Relaxed structures from a DFT study of interstitial H near the interface of Al2O3 on Si(001)

They can include metastable forms and reference structures, such as a clean host or a free molecule. Learned potentials proposed many of the starting structures, and made any amorphous part.

A periodic cell (Al108H9O186Si208, charge +1), relaxed in HSE06:
511
Lattice="10.8885 10.8885 0 -10.8885 10.8885 0 0.0498 0.3116 31.9149" pbc="T T T"
O 4.049 7.019 0.049
O 1.414 4.229 0.085
O -6.874 7.091 0.123
O 1.403 15.115 0.084
Si -2.521 2.582 0.544
Si 0.205 5.288 0.544
Si -5.799 5.921 0.533
Si -4.891 10.419 0.504
Si 6 10.429 0.504
Si 0.211 16.183 0.545
Si -2.551 13.527 0.578
Si -0.198 0.46 0.673
Si 2.524 3.179 0.722
Si 5.079 5.939 0.709
Si -7.867 8.249 0.721
Si 3.041 8.203 0.676
Si -3.167 8.762 0.661
Si 7.729 8.775 0.661
Si -0.252 11.379 0.67
Si 2.524 14.067 0.715
Si -4.107 6.974 1.848
Si 1.372 6.952 1.799
Si -4.033 12.23 1.835
Si 6.868 12.228 1.838
Si 1.366 17.849 1.813
Si -1.349 4.167 1.891
Si 6.817 7.006 1.902
Si -1.413 9.719 1.882
Si 9.492 9.713 1.891
Si -1.333 15.069 1.916
Si 1.41 1.545 1.99
Si 4.056 4.312 2.048
Si 4.292 9.645 1.974
Si -6.593 9.671 2.002
Si 1.385 12.444 1.974
Si 4.089 15.223 1.973
Si 5.506 13.727 3.148
Si -2.706 5.596 3.174
Si 0.031 8.329 3.164
Si -8.054 11.038 3.247
Si 2.818 11.026 3.215
Si -5.374 13.716 3.182
Si -2.694 16.48 3.211
Si 0.027 19.209 3.182
Si -0.014 2.862 3.338
Si 2.674 5.676 3.344
Si 2.698 16.546 3.311
Si -5.36 8.27 3.381
Si 5.513 8.285 3.403
Si -2.691 11.041 3.354
Si 8.2 11.034 3.354
Si -0.007 13.752 3.356
Si -4.048 4.216 4.548
Si -1.338 6.966 4.552
Si -9.478 9.673 4.563
Si 1.408 9.674 4.554
Si -6.747 12.421 4.615
Si 4.14 12.418 4.579
Si -4.047 15.104 4.572
Si -1.333 17.86 4.581
Si -1.336 1.505 4.698
Si 1.359 4.247 4.662
Si -6.795 6.959 4.677
Si 4.09 6.962 4.698
Si -4.019 9.651 4.705
Si 6.875 9.656 4.716
Si -1.339 12.395 4.702
Si 1.377 15.145 4.655
Si 0.065 0.128 5.972
Si -2.71 2.898 5.988
Si 2.761 2.879 5.977
Si -5.405 5.562 5.953
Si 0.004 5.627 5.981
Si 5.48 5.564 5.97
Si -8.148 8.337 5.991
Si -2.647 8.292 6.009
Si 2.733 8.346 5.997
Si 8.236 8.292 6.025
Si -5.405 11.049 6.001
Si 0.065 11.015 5.971
Si 5.474 11.057 5.99
Si -2.705 13.783 6.004
Si 2.766 13.759 5.963
Si 0.017 16.509 5.987
Si 1.406 1.502 7.337
Si 4.122 4.228 7.337
Si -1.34 4.253 7.344
Si -4.045 6.927 7.329
Si 6.842 6.928 7.344
Si 1.386 6.971 7.349
Si -6.782 9.687 7.349
Si -1.286 9.669 7.343
Si 4.107 9.693 7.348
Si 9.602 9.673 7.348
Si 1.409 12.391 7.331
Si 4.127 15.113 7.322
Si -4.049 12.41 7.366
Si 6.838 12.414 7.356
Si -1.333 15.141 7.35
Si 1.393 17.86 7.351
Si 0.028 2.869 8.687
Si -2.687 5.599 8.717
Si 2.77 5.597 8.688
Si -5.405 8.309 8.685
Si 0.049 8.331 8.72
Si 5.479 8.313 8.69
Si -8.137 11.034 8.716
Si -2.654 11.036 8.694
Si 2.75 11.037 8.716
Si 8.229 11.041 8.691
Si -5.418 13.775 8.709
Si 0.033 13.754 8.689
Si 5.471 13.777 8.704
Si -2.684 16.485 8.723
Si 2.776 16.48 8.682
Si 0.051 19.219 8.72
Si 1.4 4.233 10.031
Si -4.021 9.668 10.037
Si 6.867 9.671 10.038
Si -6.771 12.401 10.043
Si 4.118 12.403 10.04
Si 1.404 15.121 10.03
Si -1.32 1.511 10.085
Si -4.044 4.234 10.066
Si -6.752 6.942 10.062
Si 4.133 6.946 10.067
Si -1.326 6.985 10.055
Si -9.494 9.681 10.096
Si 1.394 9.681 10.095
Si -1.317 12.397 10.086
Si -4.044 15.121 10.07
Si -1.324 17.875 10.057
Si -2.712 2.864 11.437
Si 2.742 2.852 11.39
Si -5.354 5.615 11.441
Si 0.044 5.617 11.369
Si -8.124 8.296 11.418
Si -2.678 8.325 11.443
Si 2.762 8.299 11.422
Si 8.211 8.326 11.443
Si -5.365 11.066 11.364
Si 5.522 11.069 11.364
Si -2.711 13.75 11.438
Si 2.744 13.74 11.391
Si -5.355 16.504 11.442
Si 0.047 16.504 11.368
Si 0.028 0.146 11.476
Si 0.03 11.032 11.477
Si -1.348 4.295 12.702
Si -6.702 9.687 12.669
Si 4.186 9.689 12.67
Si -6.728 15.071 12.692
Si 4.161 15.071 12.692
Si -1.347 15.182 12.701
Si 1.403 1.522 12.813
Si 1.382 6.937 12.78
Si 9.523 9.688 12.849
Si -4.057 12.376 12.831
Si 1.404 12.41 12.813
Si 6.831 12.378 12.831
Si 1.384 17.825 12.778
Si -3.986 6.966 12.853
Si -1.366 9.686 12.851
Si -3.986 17.855 12.853
Si 2.823 5.523 14.008
Si 2.824 16.411 14.008
Si -0.049 2.947 14.056
Si -5.361 8.423 14.103
Si 5.527 8.424 14.103
Si -8.026 10.992 14.057
Si 2.862 10.993 14.059
Si -0.049 13.834 14.056
Si -2.607 5.574 14.224
Si -0.01 8.278 14.164
Si -5.436 13.759 14.164
Si 5.452 13.76 14.164
Si -2.607 16.462 14.222
Si -0.009 19.168 14.161
Si -2.737 11.041 14.272
Si 8.151 11.043 14.27
Si -6.733 6.968 15.26
Si 4.155 6.968 15.26
Si 1.442 4.192 15.359
Si -9.442 9.669 15.357
Si 1.447 9.668 15.358
Si 1.442 15.081 15.357
Si -1.389 1.659 15.515
Si -6.784 12.367 15.55
Si 4.103 12.369 15.55
Si -1.39 12.546 15.516
Si -4.048 15.088 15.525
Si 6.84 15.089 15.525
Si -1.286 6.943 15.681
Si -4.116 9.688 15.708
Si 6.772 9.69 15.706
Si -1.286 17.832 15.678
Si 0.469 0.604 16.394
Si 0.469 11.492 16.394
Si -5.186 5.906 16.642
Si 5.703 5.906 16.641
Si 2.677 8.132 16.615
Si -8.73 13.175 16.557
Si 2.157 13.175 16.556
Si 2.677 19.021 16.615
Si 0.522 5.804 16.761
Si 0.522 16.693 16.757
Si -2.91 8.107 17.023
Si -2.931 13.618 17.039
Si 7.959 13.62 17.037
Si -2.91 18.997 17.019
Si -5.286 11.325 17.084
Si 5.602 11.328 17.081
O 1.572 17.906 17.149
O 1.572 7.018 17.15
O -4.034 6.917 17.28
O -4.034 17.808 17.277
O -3.916 12.274 17.501
O 6.972 12.276 17.499
H 0.16 0.314 17.824
H 4.93 5.348 17.767
O -7.299 8.713 17.798
O 3.59 8.713 17.799
H 0.161 11.202 17.824
H 4.927 16.236 17.765
O 2.182 2.358 18.22
O 0.443 5.044 18.212
O 2.177 13.247 18.219
O 0.44 15.932 18.207
O -2.369 8.759 18.391
O 8.52 8.76 18.387
O -2.604 3.347 18.468
O -2.606 14.235 18.47
O -5.682 11.266 18.72
O 5.205 11.271 18.717
Al 1.075 3.626 19.246
Al 1.07 14.514 19.245
O -9.396 10.034 19.288
O 1.492 10.033 19.291
Al -9.272 11.743 19.279
Al 1.614 11.742 19.279
Al -3.856 11.779 19.4
Al 7.032 11.784 19.396
Al -7.158 8.268 19.455
Al 3.73 8.269 19.455
O 2.51 4.669 19.603
O -5.46 7.61 19.62
O 5.428 7.608 19.622
O -2.1 11.496 19.604
O 8.789 11.5 19.598
O 2.506 15.556 19.6
O 0.354 2.053 19.688
O 0.352 12.94 19.69
Al 1.164 16.933 19.749
Al 1.167 6.043 19.755
O -5.472 15.586 19.835
O 5.419 15.588 19.831
O -2.966 5.611 19.86
Al -2.238 9.636 19.93
Al 8.65 9.64 19.923
O -2.969 16.5 19.86
Al -4.627 6.153 20.047
O 2.249 7.474 20.003
Al -4.629 17.04 20.05
O 2.246 18.363 19.999
Al -3.252 3.776 20.139
O -0.193 7.199 20.097
Al -3.256 14.663 20.139
O -0.196 18.089 20.093
O -3.975 10.17 20.314
O 6.913 10.174 20.307
O -4.304 13.181 20.313
O 6.585 13.185 20.311
Al 0.859 8.777 20.355
Al -6.435 11.104 20.402
Al 4.453 11.107 20.398
Al 0.857 19.666 20.35
O -7.98 11.946 20.492
O 2.908 11.948 20.49
Al -1.051 1.602 20.623
Al 3.908 4.423 20.588
O 0.297 4.669 20.584
Al -1.052 12.488 20.628
Al 3.909 15.313 20.58
O 0.29 15.559 20.577
Al -1.766 6.632 20.698
O -6.598 9.41 20.687
O 4.292 9.414 20.683
Al -1.77 17.525 20.694
O -0.717 9.62 20.812
O -0.72 20.51 20.805
Al -4.862 8.724 20.964
Al 6.027 8.73 20.958
O -2.807 8.106 21.081
O -2.814 18.998 21.077
O -1.818 3.13 21.154
O -1.819 14.019 21.155
O -6.745 13.917 21.636
O 4.144 13.921 21.633
O -4.765 6.601 21.797
O 6.123 6.596 21.8
O -5.658 11.62 21.922
O 5.231 11.622 21.916
O -0.275 0.925 22.04
O 3.417 5.484 22.027
O -0.279 11.814 22.049
O 3.417 16.378 22.015
Al -0.447 4.444 22.145
O 1.381 9.192 22.115
Al -8.057 12.777 22.055
Al 2.833 12.78 22.053
Al -5.028 13.385 22.06
Al 5.861 13.387 22.06
O -3.952 14.938 22.055
O 6.939 14.939 22.056
Al -0.456 15.333 22.136
O 1.378 20.083 22.111
O -1.795 5.693 22.227
O -1.802 16.586 22.225
O 1.557 3.1 22.41
O 1.55 13.988 22.394
Al -0.232 10.028 22.517
Al -0.238 20.919 22.511
O -4.667 9.136 22.733
O 6.22 9.136 22.729
Al 4.666 6.461 22.759
Al 4.668 17.347 22.754
Al -2.673 8.438 22.88
Al 8.208 8.444 22.878
Al -4.215 10.927 22.907
Al 6.668 10.931 22.903
O -3.523 12.557 22.913
O 7.367 12.558 22.911
Al -2.554 3.116 22.959
Al 2.186 4.635 23.001
Al -2.557 14.005 22.961
Al 2.178 15.527 22.978
Al -3.655 5.57 23.094
O 0.728 5.593 23.069
Al -3.66 16.463 23.088
O 0.723 16.486 23.052
O -0.886 8.297 23.19
O -0.892 19.193 23.176
O -6.895 7.959 23.256
O 3.992 7.963 23.256
O -2.533 10.208 23.255
O 8.348 10.214 23.254
O -8.711 11.753 23.314
O 2.182 11.759 23.316
O -0.807 3.166 23.427
Al -8.455 8.753 23.4
Al 2.431 8.751 23.409
O -0.811 14.062 23.427
Al 0.443 1.81 23.489
Al 0.447 12.709 23.486
Al 0.022 17.881 23.931
Al 0.027 6.985 23.953
O -3.225 7.145 23.952
O -5.598 13.626 23.977
O 5.292 13.619 23.971
O -5.392 16.461 24
O 5.497 16.454 23.993
O -3.225 18.038 23.955
O -0.114 10.793 24.246
O -0.129 21.699 24.241
O -2.909 4.35 24.303
Al -5.901 9.169 24.271
Al 4.985 9.172 24.27
O -2.924 15.243 24.3
O 2.997 4.162 24.485
O -5.16 10.822 24.492
O 5.725 10.822 24.488
O 2.987 15.045 24.453
O 1.482 7.82 24.581
O 1.474 18.714 24.567
O -7.691 9.733 24.726
O 3.195 9.731 24.735
Al -6.117 15.098 24.727
Al 4.758 15.092 24.707
Al -1.731 10.451 24.829
Al 9.143 10.474 24.829
Al -8.756 11.309 25.065
Al 2.132 11.316 25.067
Al -5.82 12.304 25.075
Al 5.077 12.306 25.083
O 1.045 2.046 25.283
O 1.046 12.942 25.279
O -0.606 6.154 25.374
O -0.619 17.055 25.352
Al -1.996 5.065 25.589
Al -3.482 7.671 25.635
Al 7.406 7.691 25.634
O -5.165 8.293 25.646
O 5.717 8.295 25.647
Al -2.012 15.975 25.571
O -2.319 9.025 25.702
O 8.571 9.041 25.697
O -7.449 12.437 25.665
O 3.443 12.444 25.666
Al 2.34 3.111 25.848
Al 2.345 14.013 25.838
Al 2.032 8.446 26.19
O -2.327 11.467 26.168
O 8.543 11.474 26.19
Al 2.02 19.328 26.181
O -3.152 6.097 26.436
O -9.443 10.216 26.437
O 1.455 10.222 26.446
O -3.155 17.005 26.446
O 4.515 15.228 26.484
O -6.332 15.252 26.515
O -5.022 12.883 26.561
O 5.867 12.886 26.57
O 1.863 15.763 26.642
O 1.865 4.866 26.669
O 3.484 18.324 26.749
O -1.002 4.234 26.823
O 3.501 7.425 26.772
O -1.009 15.124 26.778
Al 0.278 5.764 26.95
Al 0.284 16.643 26.906
Al 3.425 5.697 27.066
Al -3.535 12.227 27.14
Al 3.437 16.595 27.062
O 0.837 7.53 27.195
Al 7.355 12.259 27.182
O 0.818 18.405 27.179
Al 8.24 9.777 27.345
Al -5.683 8.114 27.418
Al 5.214 8.132 27.427
Al -2.645 9.742 27.353
O -3.627 8.284 27.684
O 7.254 8.313 27.665
Al -10.461 10.87 27.74
Al 0.426 10.858 27.743
O -8.076 13.752 27.707
Al -6.112 13.754 27.704
O 2.779 13.751 27.707
Al 4.744 13.753 27.69
O -0.938 9.728 27.943
Al -1.194 13.858 27.924
O -0.938 20.627 27.942
Al -1.211 2.983 27.994
O -2.904 13.521 28.101
O -5.229 6.537 28.249
Al -3.257 6.585 28.158
O -3.815 10.884 28.215
O 7.064 10.896 28.23
O 7.968 13.546 28.165
Al -3.245 17.517 28.162
O -0.256 1.531 28.323
O 5.699 6.583 28.344
O -0.26 12.417 28.308
O -6.181 9.427 28.385
O 4.698 9.437 28.387
O -1.424 6.878 28.502
Al -0.233 8.141 28.478
O -1.443 17.807 28.539
Al -0.23 19.043 28.465
O 0.532 5.252 28.713
Al 1.909 15.101 28.735
O 0.476 16.097 28.676
Al 1.925 4.203 28.756
O -6.419 12.252 28.809
O 4.438 12.251 28.808
O 3.332 16.164 28.833
O 3.382 5.25 28.858
O -9.072 10.958 28.933
Al -8.153 12.436 28.946
O 1.795 10.963 28.952
Al 2.707 12.449 28.957
O -5.187 14.653 28.99
O 5.62 14.671 28.959
Al -5.408 10.747 29.129
Al 5.465 10.762 29.132
O -2.912 5.236 29.292
O -2.93 16.155 29.294
Al 5.061 5.365 29.388
Al 5.01 16.291 29.415
Al -3.439 14.504 29.485
Al 7.303 14.535 29.529
Al -1.061 5.414 29.623
O -1.104 14.384 29.648
Al -1.075 16.325 29.611
O -0.977 3.517 29.676
O 1.669 2.726 29.837
O 1.611 13.634 29.823
O 0.523 8.628 29.897
O 0.567 19.503 29.87
Al -0.049 12.99 30.14
Al -0.004 2.096 30.159
Al -9.476 9.961 30.374
Al 1.383 9.969 30.389
O -5.153 10.918 30.846
O 5.716 10.903 30.851
O -10.469 11.352 31.032
O 0.384 11.374 31.037
O 5.518 16.461 31.034
O -5.298 16.317 31.147
O -0.612 6.011 31.183
H -2.694 8.705 31.194
H 8.191 8.666 31.204
O 7.542 14.057 31.152
O -3.433 14.3 31.226
O -0.622 16.875 31.182
H -4.644 15.588 31.33
O -8.279 9.616 31.513
O 2.62 9.569 31.474
H 3.346 13.732 31.533
H -7.495 13.773 31.552
O -1.097 2.002 31.884
O -1.182 12.906 31.851
